Relaxed structures from a DFT study of an N dangling bond (backed by three Ga) near the interface of HfO2 on GaN(0001)

They can include metastable forms and reference structures, such as a clean host or a free molecule. Learned potentials proposed many of the starting structures, and made any amorphous part.

A periodic cell (Ga75H3Hf36N75O73, charge -1), relaxed in r2SCAN:
262
Lattice="11.4785 0 0 -0.4415 11.47 0 0.3635 -0.1144 23.3649" pbc="T T T"
N 4.926 6.304 0.036
N 6.719 0.371 0.084
N 0.57 1.552 0.146
N 8.931 2.545 0.063
N 5.796 3.303 0.085
N 2.567 3.944 0.11
N 11.004 4.707 0.147
N 8.091 5.472 0.134
N 1.86 7 0.135
N 10.267 7.842 0.078
N 1.003 10.221 0.104
N 7.023 8.585 0.172
N 4.181 9.303 0.212
N 9.334 10.888 0.323
N 3.669 0.934 0.355
Ga 4.383 4.506 0.697
Ga 0.567 8.393 0.692
Ga 8.829 9.035 0.703
Ga 8.482 0.805 0.773
Ga 10.721 2.884 0.758
Ga 7.571 3.764 0.801
Ga 1.27 5.24 0.795
Ga 9.793 6.054 0.793
Ga 6.765 6.708 0.772
Ga 5.864 10.025 0.832
Ga 2.806 10.548 0.753
Ga 5.399 1.569 0.88
Ga 2.248 2.169 0.87
Ga 3.603 7.545 0.861
Ga -0.335 11.35 0.974
N 8.476 0.716 2.749
N 4.455 4.525 2.702
N 6.692 6.795 2.746
N 0.528 8.355 2.7
N 8.897 9.094 2.709
N 5.381 1.489 2.811
N 2.273 2.216 2.814
N 10.682 2.963 2.759
N 7.579 3.752 2.784
N 1.371 5.282 2.759
N 9.792 6.068 2.775
N 3.6 7.571 2.793
N 5.841 9.927 2.787
N 2.739 10.623 2.751
N -0.367 11.379 2.873
Ga 6.723 0.224 3.421
Ga 3.61 0.936 3.398
Ga 0.506 1.717 3.444
Ga 8.915 2.488 3.402
Ga 5.802 3.286 3.391
Ga 2.706 4.021 3.385
Ga 11.089 4.763 3.385
Ga 8.029 5.545 3.391
Ga 4.93 6.29 3.377
Ga 1.816 7.067 3.382
Ga 10.237 7.852 3.366
Ga 7.141 8.593 3.36
Ga 4.071 9.371 3.383
Ga 0.99 10.102 3.413
Ga 9.314 10.868 3.398
N 4.924 6.318 5.343
N 10.225 7.853 5.347
N 7.137 8.604 5.338
N 4.053 9.368 5.349
N 6.708 0.201 5.368
N 3.604 0.954 5.355
N 0.502 1.728 5.392
N 8.909 2.488 5.374
N 5.805 3.271 5.351
N 2.711 4.03 5.353
N 11.098 4.781 5.363
N 8.017 5.559 5.362
N 1.823 7.079 5.353
N 0.958 10.126 5.373
N 9.33 10.889 5.359
Ga 8.468 0.702 6.008
Ga 5.375 1.474 5.964
Ga 2.279 2.236 5.974
Ga 10.665 3.01 6.025
Ga 7.58 3.772 5.979
Ga 4.48 4.543 5.976
Ga 1.381 5.299 5.993
Ga 9.784 6.07 5.991
Ga 6.686 6.833 5.99
Ga 3.594 7.589 5.98
Ga 0.501 8.348 6.008
Ga 8.893 9.112 6.005
Ga 5.818 9.878 5.983
Ga 2.728 10.638 5.987
Ga 11.098 11.404 5.988
N 5.382 1.466 7.909
N 2.278 2.244 7.925
N 7.583 3.772 7.939
N 4.487 4.548 7.926
N 5.804 9.883 7.941
N 2.717 10.649 7.938
N 11.093 11.428 7.947
N 8.466 0.695 7.965
N 10.67 3.022 8.003
N 1.381 5.308 7.969
N 9.776 6.076 7.965
N 6.675 6.848 7.959
N 3.581 7.598 7.951
N 0.487 8.357 7.972
N 8.89 9.129 7.972
Ga 3.616 0.974 8.535
Ga 5.803 3.249 8.527
Ga 2.727 4.024 8.545
Ga 6.69 0.188 8.583
Ga 0.53 1.726 8.593
Ga 8.889 2.479 8.576
Ga 11.095 4.824 8.634
Ga 8.001 5.569 8.574
Ga 4.906 6.329 8.591
Ga 1.82 7.095 8.602
Ga 10.194 7.855 8.637
Ga 7.125 8.635 8.629
Ga 4.044 9.383 8.588
Ga 0.939 10.159 8.561
Ga 9.351 10.902 8.638
N 6.693 0.184 10.533
N 3.634 0.988 10.46
N 8.884 2.464 10.549
N 5.803 3.236 10.456
N 2.758 4.019 10.486
N 7.973 5.569 10.526
N 4.023 9.399 10.546
N 0.927 10.184 10.499
N 0.555 1.748 10.57
N 4.874 6.337 10.561
N 1.793 7.101 10.591
N 10.179 7.862 10.6
N 7.11 8.66 10.586
N 9.368 10.917 10.608
N 11.1 4.842 10.652
Ga 7.539 3.765 11.045
Ga 2.361 2.248 11.13
Ga 10.662 3.013 11.073
Ga 4.521 4.511 11.131
Ga 1.466 5.263 11.148
Ga 6.663 6.875 11.147
Ga 0.459 8.434 11.119
Ga 2.699 10.699 11.092
Ga 8.433 0.654 11.18
Ga 5.386 1.474 11.162
Ga 3.562 7.64 11.194
Ga 11.569 -0.035 11.262
Ga 9.693 6.102 11.299
Ga 8.871 9.14 11.347
Ga 5.763 9.923 11.273
O 10.571 2.809 12.927
O 7.493 3.666 12.909
H 8.852 9.228 12.897
O 2.477 11.026 12.87
O 5.339 1.275 12.966
O 2.486 2.377 13.022
O 4.803 4.226 12.958
O 2.07 5.271 12.955
O 6.405 6.893 12.987
O 0.608 8.637 12.991
O 0.302 0.096 13.133
O 8.286 0.618 13.104
O 9.223 6.231 13.068
O 3.386 7.871 13.076
O 5.616 9.922 13.128
Hf 8.793 2.48 13.919
Hf 1.527 7.062 13.888
Hf 0.679 1.956 13.991
Hf 6.467 5.101 14.102
Hf 3.883 0.844 14.172
Hf 5.138 8.045 14.188
Hf 3.367 4.373 14.369
Hf 1.196 10.209 14.352
O 4.71 6.045 14.619
O 11.424 6.004 14.665
Hf 6.855 11.111 14.655
Hf 9.412 6.225 15.013
O 6.812 9.027 14.975
O 8.87 4.138 15.051
O 1.832 0.824 15.167
O 1.464 3.439 15.198
O 3.044 10.479 15.184
O 10.431 1.899 15.381
O 2.412 5.945 15.426
O 5.526 0.417 15.55
O 7.706 1.719 15.515
O 3.947 2.549 15.468
O 1.433 8.305 15.469
O 7.414 6.35 15.582
O 5.989 4.116 15.781
O 11.301 10.193 15.819
O 8.535 10.768 15.869
O 4.279 8.407 16.105
O 9.677 7.977 16.22
Hf 0.685 4.977 16.322
Hf 10.705 0.227 16.694
Hf 5.974 2.247 16.711
Hf 7.822 8.884 16.663
O 9.983 5.293 16.816
Hf 9.343 3.193 16.919
Hf 4.168 10.418 16.866
Hf 2.966 7.159 17.009
Hf 2.497 2.242 17.076
O 6.225 10.223 17.113
Hf -0.025 8.621 17.211
O 4.635 5.888 17.316
O 2.418 4.374 17.361
Hf 6.654 5.5 17.438
O 0.73 6.627 17.495
O 0.803 1.272 17.569
O 7.51 3.486 17.581
O 3.528 0.544 17.73
O 11.356 3.688 17.667
O 6.866 7.557 17.908
O 2.049 8.947 17.859
O 9.767 1.488 18.049
O 4.391 2.857 18.124
O 10.63 10.265 18.21
O 6.105 0.965 18.352
O 8.195 9.633 18.655
Hf 3.811 4.761 18.822
O 8.423 5.863 18.761
O 4.435 9.849 18.842
Hf 10.402 5.653 18.852
O 3.06 6.762 19.064
O 10.463 7.712 19.063
Hf 11.458 2.334 19.243
Hf 6.377 10.623 19.162
O 2.064 2.785 19.348
O 5.851 4.871 19.263
Hf 4.307 1.192 19.668
O 9.983 3.786 19.652
Hf 7.917 7.634 19.701
Hf 2.853 8.966 19.719
Hf 9.633 10.54 19.963
O 11.402 0.621 20.34
O 8.343 0.219 20.435
O 2.375 10.765 20.371
O 6.456 8.991 20.45
O 5.695 0.098 20.743
O 5.503 2.551 20.723
O 1.358 5.179 20.708
O 1.359 7.944 20.854
O 3.886 4.744 20.964
O 10.078 5.981 20.989
O 9.051 8.788 20.978
O 6.853 6.511 21.084
O 4.006 7.959 21.108
O 7.872 3.412 21.229
Hf 6.133 4.484 21.21
O 11.166 9.911 21.233
O 2.918 1.54 21.332
O 11.575 2.958 21.305
Hf 10.849 7.873 21.295
Hf 2.045 3.387 21.445
Hf 2.648 6.471 21.42
Hf 7.067 1.397 21.524
Hf 1.443 -0.025 21.628
Hf 9.827 4.059 21.716
Hf 5.798 8.038 22.037
H 4.004 0.931 22.703
H 9.804 10.78 22.677

A periodic cell (Ga75H3Hf36N75O73, net moment 1 μB), relaxed in r2SCAN:
262
Lattice="11.4785 0 0 -0.4415 11.47 0 0.3635 -0.1144 23.3649" pbc="T T T"
N 6.716 0.402 0.082
N 8.948 2.574 0.07
N 5.778 3.338 0.08
N 2.569 3.958 0.107
N 10.989 4.712 0.134
N 4.898 6.35 0.086
N 1.837 7.013 0.12
N 10.256 7.867 0.089
N 0.998 10.239 0.106
N 0.567 1.57 0.172
N 7.001 8.625 0.194
N 4.167 9.329 0.21
N 9.33 10.907 0.324
N 3.665 0.955 0.365
N 8.023 5.58 0.409
Ga 4.375 4.542 0.711
Ga 0.562 8.418 0.694
Ga 8.815 9.062 0.716
Ga 8.483 0.82 0.778
Ga 10.731 2.895 0.799
Ga 7.543 3.73 0.785
Ga 1.271 5.251 0.788
Ga 9.858 6.103 0.8
Ga 5.841 10.061 0.84
Ga 2.798 10.574 0.763
Ga 5.388 1.594 0.877
Ga 2.244 2.184 0.886
Ga 6.639 6.838 0.896
Ga 3.562 7.582 0.869
Ga -0.337 11.367 0.983
N 8.469 0.744 2.748
N 4.445 4.556 2.712
N 0.515 8.378 2.7
N 8.882 9.12 2.718
N 5.377 1.52 2.808
N 2.268 2.241 2.824
N 10.678 2.987 2.776
N 7.574 3.789 2.765
N 1.359 5.304 2.753
N 9.78 6.087 2.77
N 6.663 6.841 2.823
N 3.579 7.602 2.801
N 5.826 9.96 2.794
N 2.729 10.649 2.757
N -0.375 11.399 2.88
Ga 6.713 0.255 3.429
Ga 3.606 0.96 3.406
Ga 8.91 2.512 3.409
Ga 5.789 3.316 3.395
Ga 2.696 4.043 3.396
Ga 11.087 4.783 3.401
Ga 8.017 5.575 3.413
Ga 4.891 6.318 3.414
Ga 1.799 7.09 3.392
Ga 10.226 7.884 3.375
Ga 7.13 8.647 3.401
Ga 4.058 9.399 3.397
Ga 0.982 10.123 3.423
Ga 9.309 10.895 3.409
Ga 0.504 1.733 3.457
N 5.804 3.297 5.35
N 10.217 7.873 5.349
N 6.704 0.226 5.372
N 3.601 0.976 5.358
N 0.497 1.749 5.399
N 8.901 2.513 5.373
N 2.705 4.052 5.358
N 11.091 4.805 5.368
N 8.012 5.581 5.37
N 4.912 6.341 5.365
N 1.814 7.099 5.358
N 7.132 8.634 5.361
N 4.047 9.39 5.358
N 0.953 10.146 5.379
N 9.325 10.913 5.365
Ga 8.464 0.724 6.015
Ga 5.372 1.498 5.97
Ga 2.276 2.257 5.981
Ga 10.66 3.031 6.032
Ga 7.575 3.794 5.991
Ga 4.474 4.562 5.988
Ga 1.376 5.32 6.005
Ga 9.779 6.093 6.006
Ga 6.679 6.858 6.003
Ga 3.582 7.615 5.995
Ga 0.494 8.368 6.016
Ga 8.891 9.136 6.02
Ga 5.809 9.906 5.998
Ga 2.723 10.661 5.995
Ga 11.094 11.424 5.997
N 5.383 1.485 7.911
N 2.278 2.261 7.928
N 7.584 3.791 7.945
N 4.487 4.564 7.933
N 5.802 9.902 7.95
N 2.716 10.667 7.944
N 11.534 -0.025 7.952
N 8.466 0.714 7.969
N 10.669 3.039 8.006
N 1.378 5.325 7.974
N 9.774 6.094 7.972
N 6.674 6.866 7.967
N 3.577 7.617 7.96
N 0.484 8.373 7.977
N 8.891 9.147 7.98
Ga 3.617 0.992 8.538
Ga 5.805 3.267 8.533
Ga 2.726 4.04 8.548
Ga 6.69 0.208 8.587
Ga 0.531 1.742 8.598
Ga 8.89 2.496 8.585
Ga 11.093 4.84 8.64
Ga 8 5.587 8.584
Ga 4.904 6.347 8.596
Ga 1.817 7.112 8.61
Ga 10.193 7.873 8.648
Ga 7.125 8.654 8.636
Ga 4.043 9.401 8.595
Ga 0.939 10.174 8.566
Ga 9.352 10.919 8.644
N 6.697 0.198 10.534
N 3.64 1.004 10.463
N 5.811 3.251 10.46
N 2.761 4.033 10.487
N 7.976 5.582 10.535
N 0.932 10.193 10.503
N 0.562 1.76 10.573
N 8.89 2.478 10.557
N 4.877 6.351 10.564
N 1.795 7.113 10.596
N 10.181 7.875 10.609
N 7.113 8.675 10.591
N 4.027 9.412 10.552
N 9.374 10.929 10.611
N 11.101 4.854 10.655
Ga 2.367 2.263 11.132
Ga 10.67 3.025 11.078
Ga 7.545 3.779 11.054
Ga 4.525 4.524 11.126
Ga 1.466 5.274 11.143
Ga 6.666 6.89 11.148
Ga 0.463 8.445 11.125
Ga 2.704 10.713 11.086
Ga 8.438 0.665 11.176
Ga 5.393 1.488 11.162
Ga 3.564 7.653 11.196
Ga 11.575 -0.025 11.262
Ga 9.696 6.115 11.305
Ga 5.767 9.937 11.274
Ga 8.874 9.154 11.354
O 10.592 2.807 12.931
O 7.509 3.674 12.922
H 8.852 9.243 12.904
O 2.498 11.033 12.867
O 5.364 1.285 12.966
O 2.504 2.392 13.025
O 4.811 4.229 12.95
O 2.068 5.27 12.953
O 6.41 6.903 12.99
O 0.62 8.635 12.999
O 0.326 0.09 13.133
O 8.302 0.614 13.101
O 9.237 6.234 13.078
O 3.388 7.873 13.081
O 5.631 9.929 13.133
Hf 8.811 2.475 13.91
Hf 1.534 7.054 13.891
Hf 0.695 1.943 13.991
Hf 6.457 5.109 14.093
Hf 3.914 0.837 14.168
Hf 5.14 8.046 14.185
Hf 3.359 4.358 14.347
Hf 1.226 10.206 14.342
O 4.71 6.04 14.617
Hf 6.877 11.095 14.638
O 11.438 5.993 14.681
Hf 9.429 6.2 15.017
O 6.818 9.016 14.978
O 8.941 4.117 15.059
O 1.873 0.818 15.16
O 1.484 3.425 15.206
O 3.079 10.46 15.172
O 10.458 1.858 15.373
O 2.42 5.929 15.43
O 5.56 0.404 15.547
O 7.746 1.714 15.521
O 3.978 2.548 15.456
O 1.452 8.29 15.478
O 7.433 6.336 15.58
O 6.033 4.108 15.78
O 11.326 10.175 15.807
O 8.548 10.742 15.87
O 4.298 8.392 16.114
O 9.694 7.957 16.231
Hf 0.698 4.964 16.331
Hf 10.713 0.195 16.681
Hf 6.007 2.238 16.7
Hf 7.835 8.862 16.66
Hf 9.367 3.156 16.913
O 9.984 5.275 16.857
Hf 4.191 10.405 16.859
Hf 2.522 2.229 17.047
Hf 2.985 7.146 17.002
O 6.239 10.193 17.128
Hf -0.005 8.606 17.187
O 4.658 5.874 17.309
O 2.428 4.365 17.371
Hf 6.683 5.477 17.428
O 0.722 6.612 17.517
O 0.843 1.223 17.553
O 7.539 3.465 17.592
O 11.386 3.627 17.625
O 3.556 0.536 17.709
O 6.901 7.524 17.911
O 2.063 8.928 17.857
O 9.801 1.45 18.049
O 4.434 2.855 18.101
O 10.643 10.223 18.204
O 6.121 0.945 18.351
O 8.204 9.607 18.664
Hf 3.831 4.753 18.804
O 8.426 5.817 18.816
O 4.435 9.849 18.848
Hf 10.402 5.636 18.863
O 3.075 6.745 19.065
O 10.419 7.671 19.117
Hf 11.527 2.279 19.202
Hf 6.385 10.599 19.161
O 2.147 2.716 19.323
O 5.871 4.878 19.261
Hf 4.325 1.192 19.626
O 10.055 3.734 19.639
Hf 7.927 7.609 19.712
Hf 2.856 8.957 19.712
Hf 9.643 10.511 19.957
O 11.406 0.589 20.323
O 8.356 0.203 20.437
O 6.448 8.952 20.439
O 2.347 10.744 20.358
O 5.705 0.089 20.743
O 5.547 2.544 20.692
O 1.363 5.132 20.687
O 1.343 7.918 20.829
O 3.898 4.727 20.959
O 9.039 8.777 21.003
O 10.075 5.919 21.071
O 3.997 7.943 21.119
Hf 6.157 4.464 21.18
O 6.892 6.489 21.162
O 11.166 9.889 21.247
O 2.959 1.508 21.344
O 11.67 2.884 21.289
O 7.926 3.46 21.29
Hf 10.836 7.857 21.294
Hf 2.137 3.363 21.427
Hf 2.626 6.458 21.398
Hf 7.079 1.368 21.508
Hf 1.443 -0.038 21.624
Hf 9.969 3.957 21.67
Hf 5.784 8.038 22.042
H 3.989 0.947 22.711
H 9.8 10.793 22.677

A periodic cell (Ga75H3Hf36N75O73, charge +1), relaxed in r2SCAN:
262
Lattice="11.4785 0 0 -0.4415 11.47 0 0.3635 -0.1144 23.3649" pbc="T T T"
N 6.723 0.375 0.089
N 8.943 2.553 0.09
N 5.796 3.305 0.112
N 2.574 3.946 0.116
N 4.934 6.306 0.063
N 1.866 7.002 0.124
N 10.273 7.85 0.088
N 1.015 10.228 0.113
N 0.568 1.549 0.174
N 11.009 4.709 0.176
N 8.092 5.487 0.19
N 7.021 8.583 0.188
N 4.187 9.307 0.227
N 9.336 10.89 0.326
N 3.673 0.936 0.363
Ga 4.385 4.516 0.708
Ga 0.573 8.4 0.693
Ga 8.831 9.041 0.709
Ga 8.484 0.808 0.779
Ga 10.727 2.887 0.782
Ga 7.565 3.759 0.806
Ga 1.286 5.253 0.798
Ga 9.81 6.084 0.796
Ga 6.747 6.729 0.81
Ga 5.871 10.039 0.83
Ga 2.806 10.559 0.775
Ga 5.4 1.572 0.888
Ga 2.252 2.178 0.871
Ga 3.6 7.547 0.856
Ga -0.338 11.342 0.981
N 4.455 4.533 2.711
N 0.532 8.362 2.701
N 8.898 9.101 2.714
N 8.479 0.722 2.753
N 5.384 1.495 2.817
N 2.276 2.223 2.816
N 10.687 2.97 2.773
N 7.582 3.761 2.788
N 1.375 5.291 2.76
N 9.795 6.076 2.774
N 6.692 6.805 2.771
N 3.601 7.58 2.79
N 5.843 9.935 2.784
N 2.743 10.63 2.763
N -0.366 11.382 2.877
Ga 6.726 0.23 3.432
Ga 3.615 0.942 3.412
Ga 8.921 2.49 3.414
Ga 5.804 3.291 3.403
Ga 2.709 4.024 3.398
Ga 11.099 4.767 3.397
Ga 8.034 5.549 3.407
Ga 4.928 6.295 3.392
Ga 1.821 7.075 3.394
Ga 10.243 7.861 3.377
Ga 7.145 8.602 3.377
Ga 4.077 9.374 3.395
Ga 0.995 10.105 3.425
Ga 9.318 10.874 3.412
Ga 0.516 1.716 3.456
N 4.923 6.329 5.348
N 10.225 7.862 5.349
N 7.138 8.617 5.344
N 6.709 0.21 5.372
N 3.604 0.965 5.359
N 0.503 1.737 5.395
N 8.91 2.499 5.375
N 5.807 3.282 5.355
N 2.711 4.039 5.356
N 11.098 4.793 5.365
N 8.02 5.569 5.367
N 1.824 7.09 5.357
N 4.054 9.378 5.352
N 0.959 10.136 5.376
N 9.332 10.9 5.365
Ga 8.468 0.711 6.021
Ga 5.376 1.485 5.976
Ga 2.279 2.247 5.989
Ga 10.666 3.021 6.037
Ga 7.579 3.782 5.993
Ga 4.479 4.553 5.988
Ga 1.382 5.311 6.007
Ga 9.785 6.082 6.007
Ga 6.685 6.845 6.002
Ga 3.593 7.601 5.995
Ga 0.501 8.358 6.02
Ga 8.894 9.124 6.019
Ga 5.817 9.89 5.998
Ga 2.728 10.649 5.999
Ga 11.097 11.414 6.002
N 5.385 1.476 7.911
N 2.28 2.254 7.93
N 7.586 3.782 7.943
N 4.488 4.558 7.929
N 5.806 9.893 7.946
N 2.719 10.659 7.942
N 11.536 -0.032 7.952
N 8.469 0.706 7.969
N 10.673 3.032 8.005
N 1.382 5.318 7.972
N 9.779 6.086 7.969
N 6.677 6.859 7.961
N 3.582 7.609 7.956
N 0.488 8.367 7.975
N 8.892 9.139 7.977
Ga 3.62 0.984 8.546
Ga 5.806 3.259 8.536
Ga 6.693 0.198 8.594
Ga 0.533 1.735 8.607
Ga 8.894 2.488 8.589
Ga 2.73 4.034 8.556
Ga 11.098 4.833 8.646
Ga 8.004 5.579 8.584
Ga 4.908 6.339 8.602
Ga 1.822 7.105 8.615
Ga 10.197 7.865 8.65
Ga 7.128 8.644 8.642
Ga 4.046 9.392 8.6
Ga 0.942 10.168 8.573
Ga 9.355 10.911 8.651
N 6.697 0.194 10.536
N 3.638 1 10.465
N 5.807 3.247 10.458
N 2.761 4.03 10.49
N 7.975 5.579 10.529
N 0.93 10.193 10.504
N 0.559 1.758 10.575
N 8.889 2.474 10.553
N 4.877 6.347 10.564
N 1.795 7.111 10.594
N 10.182 7.872 10.606
N 7.113 8.671 10.591
N 4.026 9.409 10.551
N 9.373 10.926 10.613
N 11.103 4.851 10.654
Ga 2.364 2.259 11.14
Ga 10.666 3.024 11.083
Ga 7.542 3.776 11.052
Ga 4.524 4.521 11.137
Ga 0.462 8.444 11.13
Ga 2.703 10.71 11.097
Ga 8.437 0.664 11.187
Ga 5.391 1.485 11.168
Ga 1.467 5.273 11.155
Ga 6.666 6.886 11.154
Ga 3.564 7.65 11.203
Ga 11.573 -0.025 11.273
Ga 9.695 6.112 11.304
Ga 5.765 9.935 11.28
Ga 8.874 9.15 11.358
O 10.581 2.818 12.934
O 7.498 3.674 12.912
H 8.854 9.239 12.906
O 2.48 11.042 12.871
O 5.355 1.284 12.97
O 2.492 2.393 13.029
O 4.81 4.232 12.959
O 2.071 5.28 12.959
O 6.407 6.9 12.99
O 0.615 8.644 12.998
O 0.311 0.104 13.141
O 8.294 0.625 13.104
O 9.227 6.24 13.07
O 3.388 7.878 13.081
O 5.618 9.934 13.132
Hf 8.8 2.487 13.918
Hf 1.531 7.068 13.897
Hf 0.686 1.962 13.999
Hf 6.47 5.108 14.102
Hf 3.898 0.849 14.171
Hf 5.141 8.05 14.19
Hf 3.367 4.377 14.364
Hf 1.206 10.218 14.352
O 4.712 6.046 14.622
Hf 6.862 11.114 14.65
O 11.431 6.008 14.673
Hf 9.42 6.228 15.012
O 6.817 9.033 14.971
O 8.879 4.144 15.052
O 1.853 0.835 15.175
O 1.47 3.441 15.212
O 3.059 10.478 15.176
O 10.44 1.901 15.387
O 2.416 5.947 15.437
O 7.721 1.725 15.519
O 3.965 2.558 15.462
O 1.437 8.309 15.481
O 5.538 0.42 15.552
O 7.421 6.361 15.582
O 6.007 4.124 15.79
O 11.314 10.203 15.822
O 8.543 10.768 15.873
O 4.287 8.407 16.11
O 9.689 7.98 16.226
Hf 0.689 4.984 16.329
Hf 10.703 0.226 16.694
Hf 5.991 2.251 16.706
Hf 7.831 8.883 16.652
O 9.98 5.295 16.824
Hf 9.349 3.192 16.911
Hf 4.176 10.418 16.858
Hf 2.975 7.165 17.011
Hf 2.51 2.237 17.051
O 6.234 10.221 17.113
Hf -0.016 8.627 17.198
O 4.644 5.895 17.322
O 2.419 4.368 17.37
Hf 6.673 5.501 17.427
O 0.727 6.631 17.514
O 0.81 1.286 17.566
O 7.524 3.483 17.587
O 3.534 0.54 17.722
O 11.354 3.711 17.694
O 6.889 7.552 17.91
O 2.063 8.947 17.861
O 9.782 1.49 18.058
O 4.401 2.853 18.118
O 10.646 10.261 18.216
O 6.108 0.967 18.361
O 8.209 9.63 18.655
Hf 3.824 4.755 18.801
O 8.429 5.841 18.781
O 4.445 9.854 18.843
Hf 10.41 5.635 18.857
O 3.068 6.762 19.085
O 10.431 7.694 19.094
Hf 6.387 10.621 19.149
Hf 11.474 2.324 19.235
O 5.865 4.864 19.255
O 2.094 2.768 19.36
Hf 4.309 1.184 19.645
O 10.001 3.767 19.68
Hf 7.947 7.631 19.686
Hf 2.864 8.981 19.711
Hf 9.639 10.539 19.962
O 11.407 0.622 20.346
O 2.367 10.779 20.347
O 8.349 0.22 20.433
O 6.471 8.988 20.443
O 5.696 0.091 20.744
O 5.51 2.549 20.722
O 1.336 5.177 20.7
O 1.356 7.958 20.842
O 3.884 4.746 20.956
O 10.079 5.965 21.026
O 9.049 8.797 20.995
O 6.868 6.507 21.094
O 4.008 7.976 21.129
Hf 6.141 4.474 21.175
O 11.167 9.912 21.249
O 11.611 2.944 21.334
O 7.884 3.412 21.261
Hf 10.847 7.874 21.275
O 2.931 1.529 21.359
Hf 2.083 3.386 21.41
Hf 2.637 6.474 21.371
Hf 7.066 1.379 21.505
Hf 1.447 -0.022 21.612
Hf 9.856 4.041 21.706
Hf 5.816 8.029 22.005
H 4.003 0.926 22.708
H 9.812 10.774 22.68
